Relaxed surfaces of Nb3Ga6Al5MgO24 (Cm)

Miller indices refer to the conventional cell with roughly a = 12.2 Å, b = 8.9 Å, c = 9.6 Å, beta = 124.8°. A slab's termination, or an adsorbate's site, needn't be the most stable one. Unless it was free, the lattice is the bulk crystal's, which may come from another functional.

A (10-1) slab (15 Al, 18 Ga, 3 Mg, 9 Nb and 72 O atoms), relaxed in r2SCAN with the first 39 atoms held:
117
Lattice="8.9195 0 0 0 10.3199 0 0 0 27.6348" pbc="T T F"
O 1.535 2.274 12.043
O 4.46 2.344 12.043
O 7.384 2.274 12.043
Mg 4.46 0.353 12.197
Ga 1.508 0.403 12.334
Ga 7.412 0.403 12.334
O 2.955 6.752 12.373
O 5.965 6.752 12.373
O 0 6.647 12.486
Al 3.017 3.388 12.765
Al 5.902 3.388 12.765
Ga 0 3.456 12.801
O 0 10.255 13.246
O 1.581 4.506 13.261
O 4.46 4.524 13.275
O 7.339 4.506 13.261
O 2.954 10.228 13.256
O 5.966 10.228 13.256
Nb 1.599 6.398 13.839
Nb 4.46 6.406 13.83
Nb 7.321 6.398 13.839
O 1.483 8.28 14.403
O 4.46 8.283 14.415
O 7.437 8.28 14.403
O 0 2.543 14.481
O 2.992 2.561 14.452
O 5.928 2.561 14.452
Al 0 9.362 14.89
Al 2.968 9.385 14.85
Al 5.952 9.385 14.85
O 0 6.056 15.019
O 2.953 6.067 15.294
O 5.967 6.067 15.294
Ga 1.505 2.051 15.368
Ga 4.46 2.073 15.413
Ga 7.414 2.051 15.368
O 1.489 0.193 15.591
O 4.46 0.194 15.576
O 7.431 0.193 15.591
O 2.919 6.244 7.536
O 6 6.244 7.536
O 0 6.352 7.485
Ga 3.19 4.35 7.566
Ga 5.729 4.35 7.566
Mg 0 4.465 7.748
O 4.46 0.424 7.928
O 1.46 0.458 8.008
O 7.459 0.458 8.008
Al 1.453 7.239 8.206
Ga 4.46 7.247 8.165
Al 7.466 7.239 8.206
O 1.63 3.805 8.448
O 7.29 3.805 8.448
O 2.877 8.493 8.421
O 6.043 8.493 8.421
O 0 8.487 8.568
O 4.46 4.173 8.959
Nb 0 0.047 9.136
Nb 2.989 0.041 9.069
Nb 5.93 0.041 9.069
O 3.01 1.905 9.78
O 5.91 1.905 9.78
O 0 1.958 9.765
O 1.476 6.541 9.89
O 7.444 6.541 9.89
O 4.46 6.717 9.988
Al 1.523 2.99 10.119
Al 7.397 2.99 10.119
Al 4.46 2.975 10.274
O 4.46 9.935 10.386
O 1.498 10.055 10.567
O 7.422 10.055 10.567
Ga 2.987 5.945 10.701
Ga 5.933 5.945 10.701
Ga 0 5.996 10.785
O 0 4.138 10.871
O 2.913 4.122 11.002
O 6.007 4.122 11.002
O 0 8.75 16.684
O 2.948 8.686 16.73
O 5.971 8.686 16.73
Mg 0 6.791 16.816
Ga 2.952 6.822 16.92
Ga 5.968 6.822 16.92
O 1.508 2.782 17.122
O 4.46 2.777 17.146
O 7.411 2.782 17.122
Al 1.43 9.791 17.429
Al 7.49 9.791 17.429
Ga 4.46 9.86 17.458
O 1.523 6.264 17.814
O 7.397 6.264 17.814
O 0 0.606 17.871
O 2.913 0.585 17.91
O 6.007 0.585 17.91
O 4.46 6.39 17.864
Nb 0 2.439 18.534
Nb 2.962 2.448 18.579
Nb 5.957 2.448 18.579
O 0 4.32 19.114
O 1.421 8.956 19.093
O 7.498 8.956 19.093
O 2.989 4.348 19.206
O 5.93 4.348 19.206
O 4.46 9.019 19.341
Al 1.435 5.557 19.421
Al 7.484 5.557 19.421
Al 4.46 5.52 19.45
O 4.46 2.043 19.672
O 1.479 2.092 19.681
O 7.44 2.092 19.681
Ga 2.871 8.249 19.799
Ga 6.048 8.249 19.799
O 0 6.47 20.157
O 2.986 6.506 20.207
O 5.934 6.506 20.207
Ga 0 8.458 20.511

A (010) slab (15 Al, 18 Ga, 3 Mg, 9 Nb and 72 O atoms), relaxed in r2SCAN:
117
Lattice="9.6325 0 0 -2.661 9.9709 0 0 0 26.8965" pbc="T T F"
Ga 0.101 4.851 7.236
O 4.024 1.319 7.266
O 8.697 1.454 7.254
Ga 6.918 5.14 7.266
O -1.674 8.466 7.405
O 3.027 8.681 7.404
O 6.684 3.316 7.534
O 2.085 4.553 7.468
O 4.935 5.459 7.493
O 0.299 6.669 7.557
Al 5.229 2.329 7.829
Al 1.728 7.657 7.892
Nb 6.925 9.927 7.862
Nb 3.502 4.993 8.568
Mg 3.143 0.558 8.752
Ga 7.937 2.526 8.794
Al -0.886 7.437 8.835
Ga 3.719 9.492 8.832
O -0.335 3.88 8.854
O 7.402 6.106 8.852
O 1.136 0.716 9.076
O 6.26 1.385 9.071
O 4.445 3.337 9.123
O 2.55 6.647 9.132
O 0.704 8.54 9.103
O 5.631 9.278 9.078
Ga 0.407 4.592 10.375
Ga 6.597 5.407 10.366
O -1.681 8.332 10.401
O 3.92 1.145 10.464
O 8.625 1.662 10.49
O 6.839 3.532 10.525
O 2.252 4.36 10.487
O 4.719 5.606 10.481
O 0.087 6.453 10.482
Al 1.662 7.608 10.528
O 3.071 8.858 10.459
Al 5.24 2.397 10.558
Nb 0 0.006 10.746
Nb 3.497 4.999 11.846
Ga 3.188 0.416 11.909
O -0.334 3.871 11.918
O 7.31 6.142 11.86
O 2.435 6.673 11.935
Al -0.943 7.298 11.921
O 0.65 8.5 11.941
Ga 3.804 9.609 11.922
O 1.345 0.698 11.99
O 6.267 1.491 11.977
Al 7.844 2.691 11.962
O 4.523 3.323 12.021
O 5.626 9.269 11.995
Nb 9.63 0 13.448
O 3.924 1.089 13.448
O 8.652 1.69 13.448
Al 5.299 2.401 13.448
O 6.909 3.484 13.448
O 2.253 4.378 13.448
Ga 0.41 4.568 13.448
Mg 6.507 5.439 13.448
O 4.53 5.632 13.448
O 0.012 6.418 13.448
Ga 1.687 7.58 13.448
O -1.674 8.279 13.448
O 3.1 8.909 13.448
O 1.345 0.698 14.906
O 6.267 1.491 14.919
Al 7.844 2.691 14.934
O 4.523 3.323 14.875
O 5.626 9.269 14.902
Ga 3.188 0.416 14.988
O -0.334 3.871 14.979
O 7.31 6.142 15.037
O 2.435 6.673 14.961
Al -0.943 7.298 14.976
O 0.65 8.5 14.955
Ga 3.804 9.609 14.975
Nb 3.497 4.999 15.05
Nb 0 0.006 16.151
Al 5.24 2.397 16.338
O 3.92 1.145 16.433
O 8.625 1.662 16.406
O 6.839 3.532 16.371
O 2.252 4.36 16.409
O 4.719 5.606 16.415
O 0.087 6.453 16.415
Al 1.662 7.608 16.369
O 3.071 8.858 16.438
Ga 0.407 4.592 16.521
Ga 6.597 5.407 16.531
O -1.681 8.332 16.496
O 1.136 0.716 17.82
O 6.26 1.385 17.825
O 4.445 3.337 17.773
O 2.55 6.647 17.764
O 0.704 8.54 17.794
O 5.631 9.278 17.819
O -0.335 3.88 18.043
O 7.402 6.106 18.044
Mg 3.143 0.558 18.145
Ga 7.937 2.526 18.103
Al -0.886 7.437 18.062
Ga 3.719 9.492 18.065
Nb 3.502 4.993 18.328
Al 1.728 7.657 19.004
Nb 6.925 9.927 19.034
Al 5.229 2.329 19.067
O 0.299 6.669 19.34
O 6.684 3.316 19.362
O 2.085 4.553 19.429
O 4.935 5.459 19.403
O -1.674 8.466 19.492
O 3.027 8.681 19.493
O 4.024 1.319 19.63
O 8.697 1.454 19.643
Ga 6.918 5.14 19.631
Ga 0.101 4.851 19.661

A (110) slab (10 Al, 12 Ga, 2 Mg, 6 Nb and 48 O atoms), relaxed in r2SCAN with the first 30 atoms held:
78
Lattice="7.5428 0 0 3.0914 8.5422 0 0 0 27.9188" pbc="T T F"
Al 5.305 3.728 11.664
O 1.452 1.243 11.793
O 8.955 6.273 11.765
Ga 2.136 4.579 11.892
O 6.405 0.577 12.149
O 6.429 5.179 12.1
Mg 3.226 1.143 12.447
O 3.85 4.567 12.506
Al 7.581 1.998 12.621
O 7.084 7.887 12.582
O 8.602 3.65 13.13
Nb 8.936 7.665 13.35
O 6.048 3.005 13.363
Ga 7.102 4.723 13.876
O 3.283 7.155 13.881
O 3.232 2.171 14.038
Ga 3.899 5.442 14.1
O 0.616 1.505 14.368
O 8.298 6.154 14.457
Ga 4.913 2.186 14.638
O 5.575 0.472 14.823
Al 1.802 2.918 14.845
O 5.592 5.501 14.752
O 2.806 4.576 15.348
Nb 0.002 0.002 15.476
O 7.863 3.951 15.651
O 5.062 8.083 16.125
O 4.999 3.088 16.22
Al 8.873 5.588 16.162
Ga 5.679 6.37 16.344
O 5.222 4.623 7.215
O 8.341 8.237 7.257
Ga 5.945 3.058 7.695
O 5.831 7.395 7.946
O 7.676 2.972 7.954
Al 3.926 0.183 8.346
O 3.2 6.344 8.41
Ga 9.576 7.708 8.376
O 4.846 1.965 8.606
Nb 5 5.887 8.599
O 2.638 1.265 9.13
O 7.239 0.412 9.514
O 7.162 5.445 9.516
Ga 7.874 3.702 9.592
Al 3.552 2.78 9.7
O 4.686 4.307 9.919
O 7.899 8.187 9.91
Ga 1.397 0.39 10.192
O 2.066 3.741 10.224
Al 5.846 1.12 10.505
O 5.245 7.192 10.454
O 6.829 2.768 10.889
Nb 7.019 6.668 11.057
O 4.382 2.127 11.184
O 9.943 7.079 16.541
O 2.375 2.338 16.569
O 7.326 1.415 17.029
Ga 6.718 3.161 16.967
Al 3.483 3.797 17.009
O 7.364 6.395 17.009
O 4.533 5.455 17.445
Nb 1.568 0.812 17.702
O 2.1 4.8 17.681
Al 2.932 6.368 18.452
O 6.775 3.981 18.577
O 3.881 7.96 18.61
O 3.532 0.308 18.654
O 4.272 3.261 18.683
Ga 7.351 7.104 18.789
Al 5.225 4.857 19.066
O 1.654 2.283 19.318
Mg 8.575 4.424 19.262
O 8.938 6.557 19.373
Nb 3.481 1.926 19.752
O 6.143 6.201 19.808
O 3.727 5.491 19.879
Ga 4.57 6.95 20.989
O 3.989 1.977 21.387

A (20-1) slab (10 Al, 12 Ga, 2 Mg, 6 Nb and 48 O atoms), relaxed in r2SCAN with the first 27 atoms held:
78
Lattice="8.9195 0 0 -4.4597 7.9143 0 0 0 26.0578" pbc="T T F"
Mg 4.46 2.061 11.01
Ga 1.508 2.182 11.091
Ga 7.412 2.182 11.091
O 2.992 5.173 11.536
O 5.928 5.173 11.536
O 0 5.176 11.57
O 0 2.34 12.104
O 2.954 2.323 12.128
O 5.966 2.323 12.128
Ga -1.505 5.299 12.577
Ga 1.505 5.299 12.577
Ga 4.46 5.343 12.6
O -1.505 6.907 13.458
O 1.505 6.907 13.458
O 4.46 6.889 13.61
O 4.46 3.919 13.837
Al 2.968 2.579 13.914
Al 5.952 2.579 13.914
O -1.489 3.927 13.85
O 1.489 3.927 13.85
Al 0 2.585 13.959
O 1.483 1.423 14.202
O 4.46 1.432 14.21
O 7.437 1.423 14.202
Nb 0 7.484 14.84
Nb -2.861 7.483 14.851
Nb 2.861 7.483 14.851
O -3.004 7.547 7.545
O 0 7.48 7.494
O 3.004 7.547 7.545
O 0 4.302 7.845
O 2.961 4.302 7.866
O 5.958 4.302 7.866
O 0 1.937 7.992
O 2.978 1.917 7.958
O 5.942 1.917 7.958
Al 4.46 3.204 8.048
Al -1.486 3.181 8.054
Al 1.486 3.181 8.054
Nb 2.986 0.033 8.587
Nb 5.933 0.033 8.587
Nb 0 0.045 8.665
O -1.575 6.15 9.451
O 1.575 6.15 9.451
O 4.46 6.15 9.464
Al 3.017 4.944 9.615
Al 5.902 4.944 9.615
Ga 0 5.052 9.585
O 4.46 3.637 9.834
O 4.46 0.52 9.889
O -1.538 3.582 9.874
O 1.538 3.582 9.874
O 1.497 0.679 9.993
O 7.422 0.679 9.993
O 0 5.662 15.446
O -2.844 5.63 15.553
O 2.844 5.63 15.553
Al -1.462 4.392 15.716
Al 1.462 4.392 15.716
O 2.924 3.05 15.771
O 5.995 3.05 15.771
O 0 3.172 15.762
Ga 4.46 4.378 15.772
O 4.46 7.786 16.013
O 2.995 0.117 16.087
O 5.924 0.117 16.087
Ga 2.905 1.849 17.234
Ga 6.015 1.849 17.234
O -1.449 4.414 17.564
O 1.449 4.414 17.564
O 4.46 4.692 17.607
Ga 0 3.089 17.713
Mg 0 0.221 18.005
O 1.298 1.7 18.039
O 7.622 1.7 18.039
O 4.46 1.683 18.065
Ga -2.812 5.619 18.159
Ga 2.812 5.619 18.159
